Relaxed structures: P63mc AlN(11-20) on I-4 ZnGa2S4(100)

2 cells of AlN(11-20) on 1 of ZnGa2S4(100), with [1-100] along [010]; the film is strained by +4.0% and −1.7% in the plane and −0.2% along its normal. The learned potential PET-MAD placed the film on the substrate, for up to three pairs of terminations. DFT then relaxed up to 6 Å on each side of the interface, with the rest of the substrate held and the rest of the film rigid, and the same atoms of each slab alone.

The interface (48 Al, 14 Ga, 48 N, 28 S and 7 Zn atoms), relaxed in r2SCAN+rVV10:
145
Lattice="5.2788 0 0 0 10.3367 0 0 0 51.2" pbc="T T F"
S 1.373 1.212 6.803
S 3.924 3.956 6.916
Ga 2.604 2.518 8.044
Zn 0.304 0.399 8.527
Ga 4.95 4.748 8.639
S 1.371 3.785 9.648
S 3.95 6.545 9.556
S 1.383 8.983 9.6
S 3.9 1.396 9.663
Ga 2.666 10.332 10.947
Zn 2.616 5.214 10.982
Ga 0.016 7.769 10.956
S 1.312 1.339 12.22
S 4.01 3.832 12.259
S 3.907 8.981 12.293
S 1.33 6.544 12.355
Zn 0 0 13.598
Ga 2.639 2.584 13.598
Ga 0 5.168 13.598
S 1.26 3.813 14.935
S 3.942 6.524 14.858
S 1.38 8.981 14.901
S 3.976 1.356 14.978
Ga 2.639 0 16.238
Zn 2.639 5.168 16.238
Ga 0 7.753 16.238
S 1.302 1.356 17.497
S 4.019 3.813 17.54
S 1.337 6.524 17.618
S 3.899 8.981 17.575
Zn 0 0 18.877
Ga 2.639 2.584 18.877
Ga 0 5.168 18.877
S 3.938 6.524 20.131
S 1.281 3.837 20.223
S 1.386 8.987 20.171
S 3.965 1.344 20.263
Ga 5.272 7.766 21.489
Ga 2.625 10.324 21.538
Zn 2.676 5.19 21.55
S 1.335 1.417 22.777
S 4.035 3.76 22.833
S 1.325 6.584 22.914
S 3.921 8.97 22.863
Zn 5.075 0.327 24.013
Ga 0.281 4.881 23.984
Ga 2.69 2.501 24.361
S 1.853 4.295 25.414
S 3.539 0.849 25.529
N 0.874 1.164 27.435
N 4.362 3.737 27.405
N 0.826 6.326 27.439
N 4.405 8.917 27.438
Al 4.49 1.916 27.471
Al 0.718 4.506 27.531
Al 4.529 7.138 27.632
Al 0.722 9.73 27.639
N 3.52 1.204 28.936
Al 1.756 1.855 28.907
N 1.722 3.786 28.939
Al 3.487 4.417 28.895
Al 1.74 7.008 28.909
Al 3.495 9.617 28.918
N 3.493 6.362 28.951
N 1.747 8.944 28.959
N 0.883 1.21 30.498
Al 4.387 1.86 30.492
N 4.363 3.797 30.49
Al 0.857 4.441 30.501
N 0.872 6.381 30.5
Al 4.378 7.024 30.519
N 4.371 8.964 30.499
Al 0.866 9.614 30.525
N 3.515 1.212 32.046
Al 1.743 1.861 32.043
N 1.732 3.795 32.047
Al 3.503 4.439 32.041
Al 1.74 7.026 32.046
Al 3.507 9.617 32.047
N 3.507 6.375 32.053
N 1.74 8.96 32.055
N 0.872 1.21 33.596
Al 4.381 1.861 33.596
N 4.374 3.795 33.597
Al 0.866 4.445 33.597
N 0.872 6.378 33.596
Al 4.381 7.03 33.596
N 4.374 8.963 33.597
Al 0.866 9.613 33.597
N 3.511 1.21 35.144
Al 1.742 1.861 35.144
N 1.735 3.795 35.145
Al 3.505 4.445 35.144
N 3.511 6.378 35.144
Al 1.742 7.03 35.144
N 1.735 8.963 35.145
Al 3.505 9.613 35.144
N 0.872 1.21 36.691
Al 4.381 1.861 36.692
N 4.374 3.795 36.692
Al 0.866 4.445 36.692
N 0.872 6.378 36.691
Al 4.381 7.03 36.692
N 4.374 8.963 36.692
Al 0.866 9.613 36.692
N 3.511 1.21 38.239
Al 1.742 1.861 38.239
N 1.735 3.795 38.24
Al 3.505 4.445 38.24
N 3.511 6.378 38.239
Al 1.742 7.03 38.239
N 1.735 8.963 38.24
Al 3.505 9.613 38.24
N 0.87 1.209 39.783
Al 4.382 1.861 39.782
N 4.375 3.793 39.784
Al 0.863 4.446 39.782
N 0.87 6.377 39.783
Al 4.382 7.03 39.782
N 4.375 8.961 39.784
Al 0.863 9.614 39.782
N 3.518 1.212 41.33
Al 1.745 1.861 41.311
N 1.726 3.797 41.33
Al 3.499 4.444 41.312
N 3.518 6.381 41.33
Al 1.745 7.029 41.311
N 1.726 8.965 41.33
Al 3.499 9.613 41.312
N 0.868 1.198 42.884
Al 4.392 1.848 42.92
N 4.376 3.782 42.886
Al 0.851 4.432 42.92
N 0.868 6.366 42.884
Al 4.392 7.016 42.92
N 4.376 8.95 42.886
Al 0.851 9.601 42.92
Al 1.903 1.965 44.22
Al 3.338 4.55 44.221
Al 1.903 7.134 44.22
Al 3.338 9.718 44.221
N 3.491 1.153 44.383
N 1.75 3.737 44.383
N 3.491 6.321 44.383
N 1.75 8.906 44.383

The strained slab of P63mc AlN(11-20) alone (48 Al and 48 N atoms), relaxed in r2SCAN+rVV10:
96
Lattice="5.2788 0 0 0 10.3367 0 0 0 30.24" pbc="T T F"
N 0.869 1.169 6.636
N 4.403 3.753 6.636
N 0.869 6.337 6.636
N 4.403 8.921 6.636
Al 4.555 1.977 6.8
Al 0.717 4.561 6.8
Al 4.555 7.145 6.8
Al 0.717 9.73 6.8
N 3.523 1.209 8.145
Al 1.767 1.859 8.106
N 1.749 3.793 8.145
Al 3.506 4.443 8.106
N 3.523 6.378 8.145
Al 1.766 7.027 8.106
N 1.749 8.962 8.145
Al 3.506 9.611 8.107
N 0.893 1.225 9.7
Al 4.398 1.872 9.714
N 4.379 3.81 9.701
Al 0.874 4.456 9.715
N 0.893 6.394 9.7
Al 4.397 7.04 9.714
N 4.379 8.978 9.701
Al 0.874 9.624 9.715
Al 1.755 1.872 11.248
Al 3.517 4.456 11.248
Al 1.755 7.04 11.248
Al 3.517 9.624 11.248
N 3.524 1.221 11.252
N 1.748 3.805 11.252
N 3.524 6.389 11.252
N 1.748 8.973 11.252
N 0.884 1.222 12.798
Al 4.394 1.874 12.798
N 4.387 3.807 12.799
Al 0.878 4.457 12.799
N 0.884 6.391 12.798
Al 4.394 7.042 12.798
N 4.387 8.975 12.799
Al 0.878 9.626 12.799
N 3.524 1.222 14.346
Al 1.754 1.874 14.346
N 1.747 3.807 14.346
Al 3.518 4.457 14.346
N 3.524 6.391 14.346
Al 1.754 7.042 14.346
N 1.747 8.975 14.346
Al 3.518 9.626 14.346
N 0.884 1.222 15.893
Al 4.394 1.874 15.893
N 4.387 3.807 15.894
Al 0.878 4.457 15.894
N 0.884 6.391 15.893
Al 4.394 7.042 15.893
N 4.387 8.975 15.894
Al 0.878 9.626 15.894
N 3.524 1.222 17.441
Al 1.754 1.874 17.441
N 1.747 3.807 17.442
Al 3.518 4.457 17.442
N 3.524 6.391 17.441
Al 1.754 7.042 17.441
N 1.747 8.975 17.442
Al 3.518 9.626 17.442
N 0.882 1.221 18.985
Al 4.395 1.874 18.984
N 4.388 3.805 18.986
Al 0.876 4.458 18.984
N 0.882 6.389 18.985
Al 4.395 7.042 18.984
N 4.388 8.973 18.986
Al 0.876 9.626 18.984
N 3.531 1.224 20.532
Al 1.758 1.873 20.513
N 1.739 3.809 20.532
Al 3.512 4.457 20.514
N 3.531 6.393 20.532
Al 1.758 7.041 20.513
N 1.739 8.977 20.532
Al 3.512 9.625 20.514
N 0.88 1.21 22.086
Al 4.405 1.86 22.122
N 4.389 3.794 22.088
Al 0.864 4.444 22.122
N 0.88 6.378 22.086
Al 4.405 7.029 22.122
N 4.389 8.963 22.088
Al 0.864 9.613 22.122
Al 1.916 1.978 23.422
Al 3.35 4.562 23.422
Al 1.916 7.146 23.422
Al 3.35 9.73 23.422
N 3.504 1.165 23.585
N 1.762 3.75 23.585
N 3.504 6.333 23.585
N 1.762 8.918 23.585
